Relaxed structures: OsTe2

The outermost plane of Te on both faces of a (010) film of OsTe2 was replaced by S or Se. The film has 12 atoms in its cell. They relaxed, at the in-plane lattice that an earlier step gave it.

A (010) film of OsTe2, about 13 Å thick, relaxed in PBEsol (our DFT code):
12
Lattice="4.0584 0 0 0 5.2631 0 0 0 24.3008" pbc="T T F"
Te 0 4.021 6.43
Os 2.029 2.7 7.466
Te 0 1.186 8.173
Te 2.029 3.814 9.698
Os 0 5.251 10.54
Te 2.029 1.449 11.41
Te 0 4.08 12.89
Os 2.029 2.62 13.761
Te 0 1.183 14.603
Te 2.029 3.817 16.128
Os 0 0.069 16.834
Te 2.029 1.389 17.871

A (010) film of OsTe2, about 13 Å thick, relaxed in r2SCAN (VASP):
12
Lattice="4.0584 0 0 0 5.2631 0 0 0 24.3008" pbc="T T F"
Te 0 4.047 6.368
Os 2.029 2.697 7.427
Te 0 1.18 8.142
Te 2.029 3.799 9.673
Os 0 5.244 10.522
Te 2.029 1.453 11.403
Te 0 4.085 12.898
Os 2.029 2.613 13.778
Te 0 1.168 14.627
Te 2.029 3.812 16.159
Os 0 0.065 16.874
Te 2.029 1.416 17.932

A (010) film of OsTe2, about 13 Å thick, with S for the outermost Te, relaxed in PBEsol (our DFT code):
12
Lattice="4.0584 0 0 0 5.2631 0 0 0 24.4275" pbc="T T F"
S 0 3.717 6.874
Os 2.029 2.827 7.535
Te 0 1.122 8.154
Te 2.029 3.897 9.8
Os 0 0.071 10.611
Te 2.029 1.524 11.468
Te 0 4.156 12.96
Os 2.029 2.703 13.816
Te 0 1.265 14.627
Te 2.029 3.754 16.274
Os 0 0.195 16.893
S 2.029 1.085 17.553

A (010) film of OsTe2, about 13 Å thick, with S for the outermost Te, relaxed in r2SCAN (VASP):
12
Lattice="4.0584 0 0 0 5.2631 0 0 0 24.4275" pbc="T T F"
S 0 3.907 6.849
Os 2.029 2.783 7.516
Te 0 1.13 8.13
Te 2.029 3.83 9.779
Os 0 0.02 10.586
Te 2.029 1.487 11.462
Te 0 4.119 12.965
Os 2.029 2.652 13.842
Te 0 1.198 14.649
Te 2.029 3.762 16.297
Os 0 0.152 16.911
S 2.029 1.276 17.579

A (010) film of OsTe2, about 13 Å thick, with Se for the outermost Te, relaxed in PBEsol (our DFT code):
12
Lattice="4.0584 0 0 0 5.2631 0 0 0 24.4275" pbc="T T F"
Se 0 3.945 6.754
Os 2.029 2.744 7.548
Te 0 1.156 8.193
Te 2.029 3.832 9.788
Os 0 0.012 10.602
Te 2.029 1.468 11.471
Te 0 4.1 12.957
Os 2.029 2.643 13.825
Te 0 1.201 14.64
Te 2.029 3.787 16.235
Os 0 0.113 16.879
Se 2.029 1.313 17.673

A (010) film of OsTe2, about 13 Å thick, with Se for the outermost Te, relaxed in r2SCAN (VASP):
12
Lattice="4.0584 0 0 0 5.2631 0 0 0 24.4275" pbc="T T F"
Se 0 3.993 6.691
Os 2.029 2.735 7.511
Te 0 1.154 8.162
Te 2.029 3.809 9.762
Os 0 5.262 10.583
Te 2.029 1.468 11.464
Te 0 4.099 12.964
Os 2.029 2.63 13.844
Te 0 1.178 14.666
Te 2.029 3.786 16.266
Os 0 0.103 16.917
Se 2.029 1.362 17.737
